Relaxed surfaces of Hf2S4GeSe (P3m1)

Miller indices refer to the conventional cell with roughly a = 3.6 Å, c = 16.6 Å. A slab's termination, or an adsorbate's site, needn't be the most stable one. Unless it was free, the lattice is the bulk crystal's, which may come from another functional.

A (0001) slab (1 Ge, 2 Hf, 4 S and 1 Se atoms), relaxed in r2SCAN with the first 3 atoms held:
8
Lattice="3.6472 0 0 -1.8236 3.1585 0 0 0 28.8752" pbc="T T F"
S 0 2.106 12.374
Hf 0 0 13.804
S 1.824 1.053 15.24
Ge 0 2.106 7.498
Se 0 0 8.918
S 0 2.106 18.508
Hf 0 0 19.94
S 1.824 1.053 21.372

A (0001) slab (1 Ge, 2 Hf, 4 S and 1 Se atoms), relaxed in r2SCAN with the first 2 atoms held:
8
Lattice="3.6472 0 0 -1.8236 3.1585 0 0 0 28.9329" pbc="T T F"
Ge 0 2.106 13.693
Se 0 0 15.113
S 0 2.106 7.495
Hf 0 0 8.925
S 1.824 1.053 10.362
S 0 2.106 18.562
Hf 0 0 19.995
S 1.824 1.053 21.426

A (01-18) slab (6 Ge, 12 Hf, 24 S and 6 Se atoms), relaxed in r2SCAN with the first 22 atoms held:
48
Lattice="3.6472 0 0 0 30.5667 0 0 0 27.7026" pbc="T T F"
Hf 1.824 16.56 11.319
S 1.824 19.111 11.315
Ge 0 25.333 11.528
Se 0 27.873 11.539
S 1.824 5.342 12.831
Hf 1.824 7.888 12.834
S 1.824 10.436 12.832
S 0 16.626 13.093
Hf 0 19.171 13.097
S 0 21.722 13.092
Ge 1.824 27.944 13.306
Se 1.824 30.484 13.316
S 0 7.953 14.609
Hf 0 10.499 14.611
S 0 13.047 14.609
S 1.824 19.237 14.871
Hf 1.824 21.782 14.874
S 1.824 24.333 14.869
Se 0 2.528 15.094
Ge 0 30.555 15.083
S 1.824 10.564 16.386
Hf 1.824 13.11 16.388
S 0 2.225 7.663
S 1.824 13.524 7.908
Se 0 21.984 8.511
Hf 1.824 2.855 9.128
S 1.824 5.295 9.241
Hf 0 14.165 9.37
S 0 16.605 9.483
Se 1.824 25.16 9.795
Ge 1.824 22.577 9.956
S 0 2.753 11.002
Hf 0 5.246 11.079
S 0 7.817 11.065
S 1.824 14.061 11.242
S 1.824 15.61 16.473
S 0 21.858 16.649
Hf 0 24.411 16.618
S 0 26.918 16.67
Ge 1.824 2.659 16.904
Se 1.824 5.245 16.988
S 0 13.064 18.226
Hf 0 15.504 18.34
Ge 0 4.463 18.506
S 1.824 24.395 18.466
Hf 1.824 26.831 18.541
S 1.824 16.131 19.811
S 0 27.508 19.991
